Relaxed point defects in Li2CaTiO4 (I-42m)

Each is one defect in a periodic cell, named by the atoms that it adds and removes. Nearby atoms may have rearranged, and its site needn't be the most stable one. Unless it was free, the lattice is the bulk crystal's, which may come from another functional.

One O vacancy (Ca12Li24O47Ti12), relaxed in r2SCAN+U:
95
Lattice="0 10.3442 0 2.5861 2.5861 9.9817 10.3442 -15.5164 0" pbc="T T T"
Ca 7.769 -7.74 0.034
Ti 5.183 -5.16 0.005
Ca 2.594 -2.582 0.004
Ca 7.755 -2.573 0.005
Ti 0.001 5.192 0.003
O 9.251 -11.393 1.004
O 6.253 -4.087 1.023
O 4.116 -1.082 1.006
O 6.247 1.088 1.019
O 4.096 4.106 1.007
O 1.078 6.257 1.025
O 9.266 -6.243 1.097
Li 10.282 -12.893 1.645
Li 2.616 -0.051 1.643
Li 7.752 -10.335 1.677
Li 10.352 -7.748 1.691
Li 7.762 -5.158 1.689
Li 5.177 -2.581 1.673
Li 5.162 2.594 1.664
Li 2.585 5.174 1.666
O 8.833 -8.835 2.34
O 6.671 -6.677 2.331
O 3.661 -3.657 2.321
O 8.848 -3.648 2.346
O 6.68 -1.5 2.336
O 3.618 1.492 2.27
O 1.481 3.627 2.268
O 1.519 8.855 2.34
Ca 10.34 -10.345 3.329
Ti 7.749 -7.756 3.339
Ca 5.169 -5.164 3.328
Ti 7.756 -2.577 3.347
Ca 5.163 0.005 3.319
Ti 2.565 2.576 3.299
Ti 2.588 7.761 3.339
Ca 10.316 -5.196 3.383
O 6.679 -3.66 4.349
O 3.668 -1.502 4.342
O 1.502 1.512 4.33
O 6.666 1.505 4.332
O 3.648 3.663 4.294
O 1.499 6.679 4.331
O 8.814 -6.694 4.377
O 8.835 -1.5 4.352
Li 10.34 -7.768 5.01
Li 7.747 -5.167 5.004
Li 5.174 -2.574 4.993
Li 10.341 -2.584 4.996
Li 2.583 0.004 4.991
Li 7.754 0.007 4.998
Li 5.165 2.595 4.983
Li 2.583 5.178 4.989
O 11.421 -11.414 5.643
O 11.417 -6.248 5.645
O 9.264 -4.097 5.65
O 4.093 1.089 5.637
O 6.237 4.1 5.633
O 4.091 6.259 5.633
O 9.26 -9.266 5.66
O 6.253 -1.074 5.658
Ca 2.591 2.601 6.635
Ti 5.172 5.186 6.641
Ti 10.349 -10.336 6.661
Ti 10.349 -5.166 6.661
Ca 7.764 -2.575 6.666
Ti 5.176 0.018 6.651
Ca 7.759 2.604 6.658
Ca 2.594 7.768 6.667
O 11.435 -4.074 7.638
O 4.095 4.11 7.64
O 11.426 -9.25 7.659
O 9.275 -6.24 7.674
O 6.248 -4.092 7.674
O 4.099 -1.055 7.663
O 9.275 -1.07 7.672
O 6.255 1.092 7.658
Li 10.351 -7.743 8.326
Li 7.779 -5.161 8.319
Li 10.361 -2.571 8.326
Li 7.763 0.015 8.314
Li 5.166 2.603 8.343
Li 2.592 5.177 8.346
Li 5.179 7.786 8.306
Li 2.597 10.371 8.323
O 11.851 -11.816 9.009
O 11.86 -6.652 8.982
O 8.849 -3.654 8.984
O 6.694 -1.501 8.972
O 3.694 1.516 9.01
O 8.843 1.523 8.974
O 6.697 3.678 8.964
O 3.667 6.717 8.96
Ca 5.204 5.218 9.919
Ti 12.882 -2.627 9.97
Ti 7.765 2.598 9.98
